Relaxed structures: P63/mcm Ti5Si3(10-10) on Fm-3m Pd(111)

2 cells of Ti5Si3(10-10) on 11 of Pd(111), with [1-210] along [2-31]; the film is strained by +0.2% and −4.9% in the plane and +1.5% along its normal. The learned potential PET-MAD placed the film on the substrate, for up to three pairs of terminations. DFT then relaxed up to 6 Å on each side of the interface, with the rest of the substrate held and the rest of the film rigid, and the same atoms of each slab alone.

The interface (66 Pd, 24 Si and 40 Ti atoms), relaxed in r2SCAN+rVV10:
130
Lattice="-1.3779 7.1597 0 -9.6451 -2.3866 0 0 0 38.4" pbc="T T F"
Pd -8.265 -1.591 6.965
Pd -9.642 0.795 6.965
Pd -6.887 0.795 6.965
Pd -4.131 0.795 6.965
Pd -1.375 0.795 6.965
Pd -8.265 3.182 6.965
Pd -5.509 3.182 6.965
Pd -2.753 3.182 6.965
Pd -6.887 5.568 6.965
Pd -4.131 5.568 6.965
Pd -1.375 5.568 6.965
Pd -9.644 -0.799 9.22
Pd -6.888 -0.799 9.22
Pd -4.133 -0.799 9.22
Pd -8.266 1.588 9.22
Pd -5.511 1.588 9.22
Pd -2.755 1.588 9.22
Pd -9.644 3.975 9.22
Pd -6.888 3.975 9.22
Pd -4.133 3.975 9.22
Pd -1.377 3.975 9.22
Pd -2.755 6.361 9.22
Pd -8.267 0 11.447
Pd -5.511 0 11.447
Pd -2.756 0 11.447
Pd 0 0 11.447
Pd -9.645 2.387 11.447
Pd -6.889 2.387 11.447
Pd -4.134 2.387 11.447
Pd -1.378 2.387 11.447
Pd -8.267 4.773 11.447
Pd -5.511 4.773 11.447
Pd -2.756 4.773 11.447
Pd -8.25 -1.604 13.697
Pd -9.633 0.808 13.685
Pd -6.907 0.772 13.695
Pd -4.128 0.768 13.655
Pd -1.352 0.817 13.652
Pd -8.257 3.164 13.708
Pd -5.504 3.168 13.666
Pd -2.75 3.193 13.658
Pd -6.886 5.558 13.709
Pd -4.126 5.572 13.673
Pd -1.368 5.584 13.67
Pd -2.76 1.572 15.843
Pd -9.626 -0.767 15.924
Pd -5.501 1.516 15.852
Pd -6.864 3.95 15.935
Pd -4.14 3.973 15.901
Pd -1.385 4.025 15.896
Pd -2.754 6.416 15.892
Pd -6.914 -0.828 15.993
Pd -4.093 -0.842 15.963
Pd -8.296 1.559 16.012
Pd -9.65 3.949 15.957
Pd -6.784 2.285 18.099
Pd -4.107 2.335 18.093
Pd -1.467 2.467 18.053
Pd -2.785 4.904 18.128
Pd -9.646 -2.263 18.178
Pd -5.43 -0.203 18.187
Pd -8.242 4.625 18.209
Pd -2.738 0.061 18.313
Pd -9.76 2.398 18.43
Pd -5.476 4.626 18.421
Pd -8.122 -0.039 18.542
Ti -5.234 1.248 20.145
Ti -3.21 3.624 20.137
Ti -10.069 0.01 20.169
Ti -7.975 2.451 20.182
Ti -9.714 4.806 20.409
Ti -7.306 5.448 20.437
Ti -2.496 6.578 20.41
Ti -4.906 6.038 20.465
Si -7.542 0.109 21.044
Si -2.699 1.289 21.024
Si -10.529 2.354 21.005
Si -5.713 3.591 21.027
Si -9.792 -1.288 22.35
Si -3.442 4.942 22.346
Si -4.987 -0.069 22.356
Si -8.268 3.764 22.356
Ti -4.21 2.435 22.747
Ti -9.036 1.241 22.759
Ti -6.624 1.843 22.759
Ti -1.797 3.025 22.752
Ti -7.284 -1.141 23.349
Ti -10.785 3.61 23.337
Ti -5.956 4.828 23.35
Ti -2.461 0.043 23.352
Ti -9.826 -0.911 24.919
Ti -5.005 0.29 24.921
Si -7.666 0.796 24.925
Si -10.403 1.682 24.924
Si -2.839 1.988 24.921
Si -5.579 2.882 24.921
Ti -8.24 3.387 24.922
Ti -3.416 4.58 24.918
Ti -7.284 -1.121 26.567
Ti -2.462 0.073 26.567
Ti -10.781 3.601 26.568
Ti -5.959 4.795 26.568
Ti -9.034 1.24 27.064
Ti -6.622 1.837 27.07
Ti -4.211 2.433 27.064
Ti -1.799 3.03 27.07
Si -9.818 -1.244 27.49
Si -4.995 -0.051 27.49
Si -8.248 3.724 27.491
Si -3.425 4.917 27.491
Si -7.549 0.158 28.863
Si -2.726 1.351 28.863
Si -10.519 2.322 28.862
Si -5.696 3.515 28.862
Ti -9.722 4.82 29.253
Ti -4.9 6.014 29.253
Ti -7.311 5.417 29.355
Ti -2.488 6.61 29.355
Ti -10.053 0.026 29.838
Ti -5.231 1.22 29.838
Ti -8.014 2.453 29.836
Ti -3.192 3.647 29.836
Ti -7.44 -0.192 31.318
Ti -2.617 1.001 31.318
Ti -5.809 3.869 31.317
Ti -0.987 5.062 31.317
Si -9.544 -1.859 31.497
Si -4.722 -0.666 31.497
Si -8.526 4.34 31.498
Si -3.703 5.534 31.498

The strained slab of P63/mcm Ti5Si3(10-10) alone (24 Si and 40 Ti atoms), relaxed in r2SCAN+rVV10:
64
Lattice="-1.3779 7.1597 0 -9.6451 -2.3866 0 0 0 25.6" pbc="T T F"
Ti -5.276 1.121 7.118
Ti -0.454 2.314 7.118
Ti -7.986 2.516 7.119
Ti -3.163 3.709 7.118
Ti -9.731 4.801 7.436
Ti -4.909 5.995 7.436
Ti -7.321 5.398 7.561
Ti -2.497 6.592 7.561
Si -7.591 0.128 7.909
Si -2.768 1.321 7.909
Si -10.494 2.315 7.908
Si -5.671 3.509 7.908
Si -9.768 -1.273 9.346
Si -4.945 -0.08 9.345
Si -8.317 3.717 9.346
Si -3.494 4.91 9.346
Ti -9.042 1.222 9.738
Ti -6.631 1.819 9.691
Ti -4.22 2.415 9.738
Ti -1.809 3.012 9.691
Ti -7.272 -1.133 10.275
Ti -2.449 0.06 10.276
Ti -5.99 4.77 10.275
Ti -1.168 5.963 10.275
Ti -9.828 -0.915 11.882
Ti -5.005 0.278 11.882
Si -7.657 0.784 11.887
Si -2.834 1.977 11.887
Si -5.605 2.853 11.887
Ti -8.257 3.359 11.883
Si -0.783 4.047 11.887
Ti -3.434 4.552 11.882
Ti -7.293 -1.139 13.527
Ti -2.471 0.054 13.527
Ti -10.791 3.583 13.529
Ti -5.968 4.776 13.529
Ti -9.043 1.221 14.025
Ti -6.631 1.819 14.031
Ti -4.22 2.415 14.025
Ti -1.808 3.012 14.031
Si -9.827 -1.262 14.451
Si -5.004 -0.069 14.451
Si -8.257 3.705 14.452
Si -3.434 4.899 14.452
Si -7.558 0.14 15.824
Si -2.735 1.333 15.824
Si -10.528 2.304 15.823
Si -5.705 3.497 15.823
Ti -9.731 4.802 16.214
Ti -4.909 5.995 16.214
Ti -7.32 5.398 16.316
Ti -2.498 6.592 16.316
Ti -10.062 0.008 16.798
Ti -5.24 1.201 16.798
Ti -8.024 2.435 16.797
Ti -3.201 3.628 16.797
Ti -7.449 -0.211 18.278
Ti -2.627 0.982 18.278
Ti -5.819 3.85 18.277
Ti -0.996 5.044 18.277
Si -9.554 -1.878 18.458
Si -4.731 -0.684 18.458
Si -8.535 4.322 18.458
Si -3.712 5.515 18.458

The interface (66 Pd, 24 Si and 40 Ti atoms), relaxed in r2SCAN+rVV10:
130
Lattice="-1.3779 7.1597 0 -9.6451 -2.3866 0 0 0 38.4" pbc="T T F"
Pd -8.265 -1.591 6.918
Pd -9.642 0.795 6.918
Pd -6.887 0.795 6.918
Pd -4.131 0.795 6.918
Pd -1.375 0.795 6.918
Pd -8.265 3.182 6.918
Pd -5.509 3.182 6.918
Pd -2.753 3.182 6.918
Pd -6.887 5.568 6.918
Pd -4.131 5.568 6.918
Pd -1.375 5.568 6.918
Pd -9.644 -0.799 9.173
Pd -6.888 -0.799 9.173
Pd -4.133 -0.799 9.173
Pd -8.266 1.588 9.173
Pd -5.511 1.588 9.173
Pd -2.755 1.588 9.173
Pd -9.644 3.975 9.173
Pd -6.888 3.975 9.173
Pd -4.133 3.975 9.173
Pd -1.377 3.975 9.173
Pd -2.755 6.361 9.173
Pd -8.267 0 11.4
Pd -5.511 0 11.4
Pd -2.756 0 11.4
Pd 0 0 11.4
Pd -9.645 2.387 11.4
Pd -6.889 2.387 11.4
Pd -4.134 2.387 11.4
Pd -1.378 2.387 11.4
Pd -8.267 4.773 11.4
Pd -5.511 4.773 11.4
Pd -2.756 4.773 11.4
Pd -9.645 0.802 13.628
Pd -6.889 0.772 13.644
Pd -4.136 0.783 13.62
Pd -1.378 0.809 13.602
Pd -5.504 3.17 13.643
Pd -2.753 3.211 13.616
Pd -6.877 5.544 13.641
Pd -4.123 5.577 13.637
Pd -1.357 5.594 13.636
Pd -8.258 -1.603 13.656
Pd -8.258 3.175 13.67
Pd -9.673 -0.803 15.842
Pd -2.772 1.64 15.803
Pd -6.857 -0.851 15.891
Pd -4.127 -0.824 15.897
Pd -5.471 1.541 15.863
Pd -8.294 1.556 15.88
Pd -6.864 3.946 15.922
Pd -4.143 3.998 15.895
Pd -1.383 4.047 15.865
Pd -2.735 6.406 15.858
Pd -9.63 3.971 15.982
Pd -2.74 0.18 18.021
Pd -6.846 2.151 18.03
Pd -1.409 2.498 18.046
Pd -8.256 -0.147 18.073
Pd -2.855 4.922 18.15
Pd -4.142 2.49 18.224
Pd -5.496 -0.149 18.271
Pd -0.042 0.025 18.309
Pd -8.197 4.566 18.288
Pd -9.589 2.281 18.397
Pd -5.521 4.753 18.351
Si -8.117 -1.791 19.992
Si -3.337 -0.75 19.976
Si -6.674 3.283 19.973
Si -1.713 4.304 19.989
Ti -9.762 0.049 20.302
Ti -7.384 0.754 20.289
Ti -4.981 1.274 20.291
Ti -2.537 1.771 20.265
Ti -4.254 4.094 20.727
Ti -7.011 5.568 20.796
Ti -2.188 6.658 20.81
Ti -9.144 3.046 20.955
Si -3.908 2.274 22.447
Ti -6.583 2.851 22.449
Ti -8.151 -1.487 22.467
Ti -3.332 -0.35 22.451
Si -6.003 0.238 22.462
Si -8.745 1.095 22.473
Si -1.179 1.394 22.451
Ti -1.774 3.992 22.465
Ti -9.125 3.01 24.102
Ti -4.295 4.203 24.079
Ti -7.001 5.453 24.08
Ti -2.168 6.636 24.081
Ti -9.785 0.047 24.62
Ti -7.369 0.652 24.604
Ti -4.955 1.25 24.618
Ti -2.548 1.839 24.597
Si -8.135 -1.836 25.021
Si -3.313 -0.643 25.021
Si -6.603 3.135 25.021
Si -1.781 4.329 25.021
Si -5.915 -0.445 26.425
Si -1.093 0.749 26.425
Si -8.825 1.743 26.426
Si -4.003 2.937 26.426
Ti -10.469 3.634 26.819
Ti -8.059 4.23 26.832
Ti -5.646 4.827 26.819
Ti -3.236 5.423 26.832
Ti -8.431 -0.573 27.344
Ti -3.608 0.621 27.344
Ti -6.311 1.871 27.344
Ti -1.488 3.064 27.344
Ti -5.895 -0.738 28.941
Ti -1.073 0.455 28.941
Ti -8.845 2.037 28.942
Ti -4.022 3.23 28.942
Si -6.707 3.78 28.995
Si -9.411 4.679 28.995
Si -1.884 4.974 28.995
Si -4.588 5.872 28.995
Ti -8.427 -0.586 30.654
Ti -3.605 0.607 30.654
Ti -6.31 1.888 30.657
Ti -1.487 3.081 30.657
Ti -10.471 3.635 31.141
Ti -5.649 4.828 31.141
Ti -8.062 4.228 31.205
Ti -3.239 5.421 31.205
Si -5.925 -0.455 31.525
Si -1.103 0.738 31.525
Si -8.819 1.756 31.524
Si -3.996 2.949 31.524

The strained slab of P63/mcm Ti5Si3(10-10) alone (24 Si and 40 Ti atoms), relaxed in r2SCAN+rVV10:
64
Lattice="-1.3779 7.1597 0 -9.6451 -2.3866 0 0 0 25.6" pbc="T T F"
Si -8.131 -1.832 6.981
Si -3.309 -0.639 6.981
Si -6.612 3.121 6.982
Si -1.789 4.314 6.982
Ti -7.371 0.644 7.289
Ti -2.549 1.838 7.289
Ti -9.783 0.048 7.398
Ti -4.96 1.241 7.398
Ti -9.127 3.007 7.896
Ti -4.305 4.2 7.896
Ti -6.993 5.442 7.895
Ti -2.171 6.635 7.895
Si -6.038 0.182 9.508
Si -8.705 1.106 9.508
Si -1.215 1.376 9.508
Si -3.882 2.299 9.508
Ti -8.169 -1.519 9.561
Ti -3.347 -0.325 9.561
Ti -6.573 2.807 9.561
Ti -1.751 4 9.561
Ti -9.12 3.002 11.168
Ti -4.297 4.196 11.168
Ti -7 5.445 11.167
Ti -2.178 6.638 11.167
Ti -9.783 0.047 11.666
Ti -7.372 0.644 11.678
Ti -4.96 1.24 11.666
Ti -2.549 1.837 11.678
Si -8.137 -1.842 12.099
Si -3.314 -0.649 12.099
Si -6.605 3.13 12.1
Si -1.782 4.323 12.1
Si -5.917 -0.45 13.503
Si -1.095 0.743 13.503
Si -8.827 1.738 13.504
Si -4.004 2.931 13.504
Ti -10.471 3.628 13.897
Ti -8.06 4.224 13.91
Ti -5.648 4.821 13.897
Ti -3.238 5.418 13.91
Ti -8.433 -0.578 14.422
Ti -3.61 0.615 14.422
Ti -6.312 1.865 14.423
Ti -1.49 3.058 14.423
Ti -5.897 -0.744 16.02
Ti -1.075 0.449 16.02
Ti -8.847 2.031 16.02
Ti -4.024 3.224 16.02
Si -6.708 3.775 16.073
Si -9.413 4.673 16.073
Si -1.886 4.968 16.073
Si -4.59 5.866 16.073
Ti -8.429 -0.592 17.733
Ti -3.606 0.601 17.733
Ti -6.311 1.882 17.735
Ti -1.489 3.075 17.735
Ti -10.473 3.629 18.22
Ti -5.65 4.823 18.22
Ti -8.063 4.222 18.284
Ti -3.241 5.415 18.284
Si -5.927 -0.461 18.603
Si -1.104 0.733 18.603
Si -8.82 1.75 18.603
Si -3.998 2.943 18.603

The interface (66 Pd, 24 Si and 40 Ti atoms), relaxed in r2SCAN+rVV10:
130
Lattice="-1.3779 7.1597 0 -9.6451 -2.3866 0 0 0 38.4" pbc="T T F"
Pd -8.265 -1.591 6.973
Pd -9.642 0.795 6.973
Pd -6.887 0.795 6.973
Pd -4.131 0.795 6.973
Pd -1.375 0.795 6.973
Pd -8.265 3.182 6.973
Pd -5.509 3.182 6.973
Pd -2.753 3.182 6.973
Pd -6.887 5.568 6.973
Pd -4.131 5.568 6.973
Pd -1.375 5.568 6.973
Pd -9.644 -0.799 9.228
Pd -6.888 -0.799 9.228
Pd -4.133 -0.799 9.228
Pd -8.266 1.588 9.228
Pd -5.511 1.588 9.228
Pd -2.755 1.588 9.228
Pd -9.644 3.975 9.228
Pd -6.888 3.975 9.228
Pd -4.133 3.975 9.228
Pd -1.377 3.975 9.228
Pd -2.755 6.361 9.228
Pd -8.267 0 11.456
Pd -5.511 0 11.456
Pd -2.756 0 11.456
Pd 0 0 11.456
Pd -9.645 2.387 11.456
Pd -6.889 2.387 11.456
Pd -4.134 2.387 11.456
Pd -1.378 2.387 11.456
Pd -8.267 4.773 11.456
Pd -5.511 4.773 11.456
Pd -2.756 4.773 11.456
Pd -8.239 -1.565 13.688
Pd -9.635 0.801 13.655
Pd -6.857 0.801 13.713
Pd -4.12 0.788 13.734
Pd -1.375 0.804 13.688
Pd -8.251 3.184 13.662
Pd -5.501 3.156 13.704
Pd -2.765 3.174 13.691
Pd -6.878 5.584 13.709
Pd -4.152 5.55 13.701
Pd -1.37 5.57 13.657
Pd -9.611 -0.786 15.909
Pd -8.275 1.562 15.88
Pd -1.387 3.947 15.871
Pd -9.629 4.001 15.861
Pd -6.88 4.019 15.886
Pd -2.742 6.341 15.863
Pd -4.147 -0.785 16.01
Pd -6.878 -0.738 16.042
Pd -5.464 1.567 16.049
Pd -2.761 1.61 15.996
Pd -4.16 3.95 15.978
Pd -6.962 2.461 18.021
Pd -9.605 -2.328 18.147
Pd -2.647 -0.007 18.13
Pd -9.722 2.41 18.05
Pd -1.242 2.338 18.212
Pd -2.762 4.716 18.159
Pd -8.344 4.821 18.167
Pd -5.531 4.785 18.305
Pd -5.677 0.054 18.654
Pd -4.028 2.254 18.746
Pd -8.299 0.575 19.381
Si -8.862 2.998 20.113
Si -4.137 4.239 20.134
Si -7.03 5.1 20.125
Si -2.326 6.243 20.058
Ti -1.474 3.662 20.22
Ti -8.339 -1.653 20.262
Ti -3.606 -0.194 20.269
Ti -6.223 2.38 20.268
Ti -6.015 -0.151 21.809
Ti -1.182 1.028 21.809
Ti -3.839 2.307 21.836
Ti -8.671 1.097 21.891
Ti -10.429 3.437 22.201
Ti -8.004 4.046 22.294
Ti -5.603 4.658 22.251
Ti -3.207 5.261 22.298
Si -8.308 -1.255 22.788
Si -3.483 -0.025 22.793
Si -6.344 2.18 22.796
Si -1.554 3.361 22.755
Si -8.992 2.375 24.14
Si -4.168 3.558 24.136
Si -7.05 5.754 24.127
Si -2.215 6.942 24.117
Ti -7.331 0.475 24.549
Ti -2.506 1.669 24.546
Ti -9.745 -0.119 24.576
Ti -4.918 1.074 24.59
Ti -6.678 3.447 25.092
Ti -1.854 4.633 25.077
Ti -9.361 4.671 25.098
Ti -4.535 5.865 25.093
Ti -5.706 -1.07 26.708
Si -8.363 -0.565 26.707
Ti -0.883 0.123 26.708
Si -3.54 0.628 26.707
Si -6.3 1.524 26.707
Ti -8.957 2.028 26.708
Si -1.477 2.717 26.707
Ti -4.134 3.221 26.708
Ti -6.681 3.434 28.304
Ti -1.859 4.627 28.304
Ti -9.358 4.682 28.3
Ti -4.535 5.875 28.3
Ti -9.743 -0.117 28.85
Ti -4.92 1.076 28.85
Ti -7.331 0.478 28.897
Ti -2.508 1.671 28.897
Si -8.996 2.38 29.234
Si -4.173 3.574 29.234
Si -7.041 5.737 29.235
Si -2.219 6.93 29.235
Si -8.304 -1.221 30.706
Si -3.481 -0.027 30.706
Si -6.359 2.174 30.712
Si -1.536 3.368 30.712
Ti -8.021 4.058 31.002
Ti -3.199 5.251 31.002
Ti -10.431 3.461 31.079
Ti -5.609 4.654 31.079
Ti -5.992 -0.2 31.464
Ti -1.169 0.994 31.464
Ti -8.67 1.156 31.462
Ti -3.848 2.35 31.462

The strained slab of P63/mcm Ti5Si3(10-10) alone (24 Si and 40 Ti atoms), relaxed in r2SCAN+rVV10:
64
Lattice="-1.3779 7.1597 0 -9.6451 -2.3866 0 0 0 25.6" pbc="T T F"
Si -9.225 2.968 7.124
Si -4.402 4.161 7.124
Si -6.82 5.125 7.124
Si -1.998 6.318 7.124
Ti -8.156 -1.561 7.297
Ti -3.334 -0.368 7.297
Ti -6.511 2.494 7.297
Ti -1.689 3.688 7.297
Ti -5.953 -0.15 8.79
Ti -1.131 1.043 8.79
Ti -8.714 1.083 8.79
Ti -3.891 2.276 8.79
Ti -10.433 3.449 9.35
Ti -8.022 4.046 9.264
Ti -5.611 4.643 9.35
Ti -3.2 5.24 9.264
Si -8.264 -1.216 9.765
Si -3.441 -0.022 9.765
Si -6.403 2.149 9.766
Si -1.581 3.342 9.766
Si -8.956 2.353 11.129
Si -4.134 3.546 11.129
Si -7.088 5.74 11.129
Si -2.265 6.933 11.129
Ti -9.744 -0.13 11.558
Ti -7.333 0.466 11.553
Ti -4.922 1.063 11.558
Ti -2.511 1.66 11.553
Ti -6.664 3.438 12.075
Ti -1.841 4.631 12.075
Ti -9.38 4.654 12.074
Ti -4.557 5.848 12.074
Ti -5.707 -1.083 13.701
Si -8.364 -0.578 13.701
Ti -0.885 0.11 13.701
Si -3.542 0.615 13.701
Si -6.301 1.51 13.701
Ti -8.958 2.015 13.701
Si -1.479 2.704 13.701
Ti -4.136 3.208 13.701
Ti -6.683 3.42 15.298
Ti -1.86 4.614 15.298
Ti -9.359 4.668 15.294
Ti -4.536 5.862 15.294
Ti -9.744 -0.13 15.844
Ti -4.922 1.063 15.844
Ti -7.332 0.464 15.891
Ti -2.51 1.658 15.891
Si -8.997 2.367 16.228
Si -4.175 3.56 16.228
Si -7.043 5.724 16.229
Si -2.22 6.917 16.229
Si -8.305 -1.234 17.7
Si -3.483 -0.041 17.7
Si -6.36 2.161 17.705
Si -1.538 3.354 17.705
Ti -8.023 4.044 17.996
Ti -3.2 5.237 17.996
Ti -10.433 3.448 18.073
Ti -5.61 4.641 18.073
Ti -5.993 -0.213 18.458
Ti -1.171 0.98 18.458
Ti -8.671 1.143 18.456
Ti -3.849 2.336 18.456
